Relaxed surfaces of BaAl4Se7 (Pc)

Miller indices refer to the conventional cell with roughly a = 7.6 Å, b = 6.5 Å, c = 14.6 Å, beta = 121.2°. A slab's termination, or an adsorbate's site, needn't be the most stable one. Unless it was free, the lattice is the bulk crystal's, which may come from another functional.

A (10-1) slab (16 Al, 4 Ba and 28 Se atoms), relaxed in r2SCAN with the first 22 atoms held:
48
Lattice="6.5751 0 0 0 12.7197 0 0 0 31.5836" pbc="T T F"
Se 6.528 3.447 12.141
Se 3.893 6.351 12.122
Se 0.136 9.217 12.103
Se 5.718 0.051 13.511
Al 3.418 0.526 13.782
Se 3.125 2.989 13.886
Se 3.486 9.394 13.949
Al 5.735 10.442 13.887
Ba 0.903 6.336 13.956
Se 4.205 6.179 15.595
Al 2.322 10.384 15.829
Al 4.303 3.833 15.856
Se 6.439 2.846 15.951
Se 0.047 9.795 15.989
Se 2.682 12.699 15.969
Se 0.857 6.399 17.358
Al 3.157 6.874 17.63
Al 0.841 4.07 17.734
Se 3.451 9.337 17.733
Se 3.089 3.022 17.796
Ba 5.672 12.684 17.803
Se 2.37 12.527 19.443
Se 4.123 6.321 7.885
Se 6.437 2.882 8.28
Al 4.593 4.235 8.597
Al 3.089 7.03 9.932
Se 3.348 9.464 9.924
Se 0.796 6.482 9.965
Se 3.125 3.046 10.072
Al 0.901 4.157 10.064
Ba 5.528 12.086 10.443
Se 2.388 12.534 11.715
Al 2.329 10.145 11.929
Al 4.267 4.048 12.003
Se 6.548 9.436 19.559
Al 2.205 10.22 19.622
Se 6.509 3.419 19.826
Al 4.175 3.885 19.788
Se 3.884 6.282 19.836
Ba 0.631 6.506 20.802
Se 5.635 0.013 21.264
Al 3.35 0.663 21.545
Al 5.556 10.417 21.523
Se 3.324 9.334 21.615
Se 3.172 3.034 21.707
Al 1.878 10.645 23.018
Se 0.002 9.347 23.421
Se 2.437 12.716 23.668

A (010) slab (16 Al, 4 Ba and 28 Se atoms), relaxed in r2SCAN with the first 16 atoms held:
48
Lattice="7.695 0 0 0.0392 12.7197 0 0 0 29.0444" pbc="T T F"
Se 5.516 6.524 12.152
Al 1.909 8.678 12.2
Al 5.785 8.869 12.25
Ba 0.009 0.012 13.619
Al 3.795 2.266 13.682
Se 3.451 12.658 13.665
Se 5.882 9.856 14.386
Se 2.07 9.267 14.475
Se 5.898 2.907 14.569
Se 2.015 3.496 14.658
Se 7.278 6.298 15.379
Ba 3.876 6.372 15.425
Al 7.662 8.626 15.363
Al 5.737 2.318 16.845
Al 1.917 2.509 16.795
Se 1.649 0.164 16.892
Se 2.353 8.859 7.736
Se 3.793 2.996 8.251
Se 7.008 6.568 8.596
Al 0.582 8.477 8.989
Ba 3.791 6.364 9.106
Al 2.214 2.429 10.008
Al 5.339 2.391 10.036
Se 1.675 0.172 10.269
Se 5.798 0.142 10.529
Se 7.582 3.408 10.54
Al 7.388 5.816 10.839
Se 0.036 9.737 11.012
Se 3.836 9.717 11.074
Al 3.712 12.217 11.345
Se 3.79 3.422 11.594
Se 1.832 6.371 11.73
Se 5.66 0.011 17.314
Se 7.657 9.782 17.45
Al 7.54 5.857 17.7
Se 3.863 3.378 18.032
Se 7.664 3.357 17.97
Al 3.56 12.176 18.206
Se 1.97 6.501 18.515
Se 3.755 9.767 18.504
Se 5.543 6.532 18.775
Al 1.511 8.751 19.008
Al 6.081 8.788 19.036
Ba 7.619 0.004 19.939
Al 4.41 2.117 20.056
Se 3.141 0.208 20.448
Se 7.66 9.356 20.793
Se 6.181 2.499 21.308

A (012) slab (24 Al, 6 Ba and 42 Se atoms), relaxed in r2SCAN with the first 35 atoms held:
72
Lattice="7.695 0 0 0.0392 18.2953 0 0 0 30.4565" pbc="T T F"
Se 1.649 7.863 12.471
Al 7.549 15.957 12.515
Se 5.87 7.526 12.572
Al 3.681 6.622 12.696
Se 2.031 2.359 12.762
Se 5.898 11.439 12.828
Al 7.623 1.276 12.919
Se 5.843 2.833 13.124
Se 2.015 11.785 13.313
Se 2.042 15.803 13.414
Se 5.516 15.691 13.747
Al 5.737 9.395 13.987
Al 1.917 9.563 14.089
Se 3.411 5.299 14.637
Ba 7.704 5.384 14.658
Se 7.688 0.388 15.236
Se 3.778 0.394 15.292
Al 1.909 17.155 15.329
Se 3.86 9.251 15.512
Se 7.645 9.307 15.519
Al 5.785 17.251 15.501
Se 7.278 13.215 15.828
Ba 3.876 13.233 15.914
Al 3.795 6.906 16.321
Se 1.649 3.137 17.043
Se 5.87 2.8 17.143
Al 7.549 11.231 17.086
Al 3.681 1.896 17.267
Se 2.07 15.929 17.334
Se 5.898 6.713 17.399
Al 7.662 14.845 17.49
Se 5.882 16.402 17.695
Se 2.015 7.059 17.885
Se 2.042 11.077 17.985
Se 5.516 10.965 18.319
Se 1.796 12.768 7.834
Se 5.857 12.547 7.949
Al 3.767 11.98 8.829
Se 3.887 16.171 8.776
Al 5.481 14.438 9.338
Al 2.206 14.535 9.346
Se 3.982 2.143 9.489
Se 7.701 3.993 9.711
Se 3.48 9.931 9.944
Ba 0.222 10.841 10.295
Al 2.159 3.379 10.599
Se 7.671 14.447 10.552
Se 3.786 5.262 10.728
Al 5.588 3.488 10.767
Se 3.822 13.61 10.964
Se 7.312 17.952 11.237
Al 3.794 11.328 11.828
Ba 3.988 18.227 11.783
Al 5.816 4.695 18.608
Al 2.036 4.814 18.693
Ba 0.103 0.578 18.853
Se 3.378 0.531 19.196
Se 3.67 14.047 19.79
Se 7.601 14.022 19.805
Al 1.844 12.548 19.884
Al 5.553 12.667 20.014
Se 0.086 4.628 20.132
Se 3.982 4.431 20.173
Ba 3.659 8.941 20.193
Al 4.623 2.087 20.386
Al 0.575 6.657 21.35
Se 6.402 1.481 21.543
Se 6.445 8.051 21.651
Al 7.236 10.249 21.738
Se 1.698 11.073 21.786
Se 5.401 11.576 22.113
Se 2.523 6.929 22.329

A (100) slab (16 Al, 4 Ba and 28 Se atoms), relaxed in r2SCAN with the first 16 atoms held:
48
Lattice="6.5751 0 0 0 14.8459 0 0 0 28.9859" pbc="T T F"
Al 5.735 0.015 12.305
Al 0.841 7.438 12.305
Se 2.682 3.025 12.916
Se 3.089 6.574 12.902
Se 3.893 10.448 12.916
Se 3.486 13.997 12.902
Al 2.322 0.972 13.997
Al 4.253 8.395 13.997
Se 0.047 0.551 14.438
Se 6.528 7.974 14.438
Ba 5.672 3.962 14.493
Ba 0.903 11.385 14.493
Se 2.37 4.678 15.976
Se 4.205 12.101 15.976
Se 3.451 1.064 16.168
Se 3.125 8.487 16.168
Ba 1.07 6.823 8.765
Se 4.137 8.095 9.34
Se 2.304 0.759 9.429
Se 3.36 11.926 9.439
Se 3.24 4.483 9.467
Al 3.46 2.326 10.704
Al 3.158 9.964 10.651
Al 2.3 13.635 10.708
Al 4.229 6.176 10.753
Se 0.849 9.253 10.832
Se 5.762 2.021 11.099
Se 6.418 5.47 11.44
Se 0.195 12.863 11.569
Al 2.197 2.734 17.342
Al 3.33 6.365 17.313
Al 4.39 10.203 17.283
Al 3.237 13.786 17.412
Se 5.633 5.873 17.6
Se 0.061 9.523 17.649
Se 0.941 13.225 17.581
Se 0.014 2.124 17.934
Al 1.053 11.316 18.889
Al 5.565 3.932 18.977
Se 3.284 10.38 19.502
Se 3.364 2.983 19.564
Se 2.547 6.93 19.61
Se 4.181 14.312 19.575
Al 1.914 4.751 20.053
Al 4.739 12.196 20.054
Ba 5.843 7.835 20.185
Se 0.026 11.279 21.092
Se 6.471 4.584 21.16

A (001) slab (24 Al, 6 Ba and 42 Se atoms), relaxed in r2SCAN with the first 15 atoms held:
72
Lattice="6.5751 0 0 0 23.0851 0 0 0 28.5197" pbc="T T F"
Al 3.157 7.549 14.26
Al 3.157 15.244 14.26
Al 3.157 22.939 14.26
Se 0.857 7.278 14.735
Se 0.857 14.974 14.735
Se 0.857 22.669 14.735
Se 3.893 2.042 14.799
Ba 0.903 3.876 14.809
Se 3.893 9.737 14.799
Ba 0.903 11.571 14.809
Se 3.893 17.432 14.799
Ba 0.903 19.266 14.809
Se 4.205 5.516 14.961
Se 4.205 13.211 14.961
Se 4.205 20.906 14.961
Se 3.033 5.678 8.011
Se 3.07 17.089 7.951
Se 6.026 19.632 8.082
Se 6.004 3.157 8.194
Se 2.683 21.28 8.441
Se 2.642 1.519 8.536
Se 5.286 11.342 8.678
Al 3.78 19.199 8.697
Al 3.755 3.588 8.799
Se 1.873 13.976 8.775
Se 1.847 8.802 8.851
Ba 5.22 8.146 9.033
Ba 5.23 14.576 8.99
Ba 5.822 22.935 9.097
Al 2.029 6.586 9.928
Al 2.048 16.196 9.866
Al 6.161 19.129 10.371
Al 6.144 3.632 10.492
Al 2.617 21.045 10.794
Al 2.594 1.735 10.895
Al 5.471 11.368 10.953
Al 1.94 13.307 11.019
Se 0.119 16.909 10.978
Se 0.118 5.862 11.07
Al 1.937 9.484 11.095
Se 3.815 18.997 11.18
Se 3.796 3.787 11.276
Se 0.457 20.861 11.718
Se 3.337 7.633 11.797
Se 3.32 15.141 11.773
Se 3.744 22.915 11.828
Se 0.451 1.92 11.861
Se 3.127 11.416 11.871
Se 6.379 13.296 11.999
Se 6.411 9.525 12.147
Al 0.93 15.589 16.984
Al 1.058 7.146 17.06
Al 4.098 9.419 17.085
Al 0.804 23.004 17.103
Al 4.159 1.915 17.175
Al 4.142 17.515 17.167
Al 4.287 5.515 17.338
Al 4.096 13.656 17.257
Al 4.218 21.116 17.339
Se 6.475 2.065 17.605
Se 6.5 9.645 17.625
Se 6.428 17.44 17.798
Se 2.997 3.787 18.144
Se 6.437 21.075 18.085
Se 3.03 -0.002 18.162
Se 3.104 7.606 18.24
Se 2.984 15.487 18.229
Se 2.982 19.234 18.166
Se 6.408 5.738 18.35
Se 3.339 11.478 18.382
Al 5.673 11.556 18.54
Se 6.26 13.764 18.463
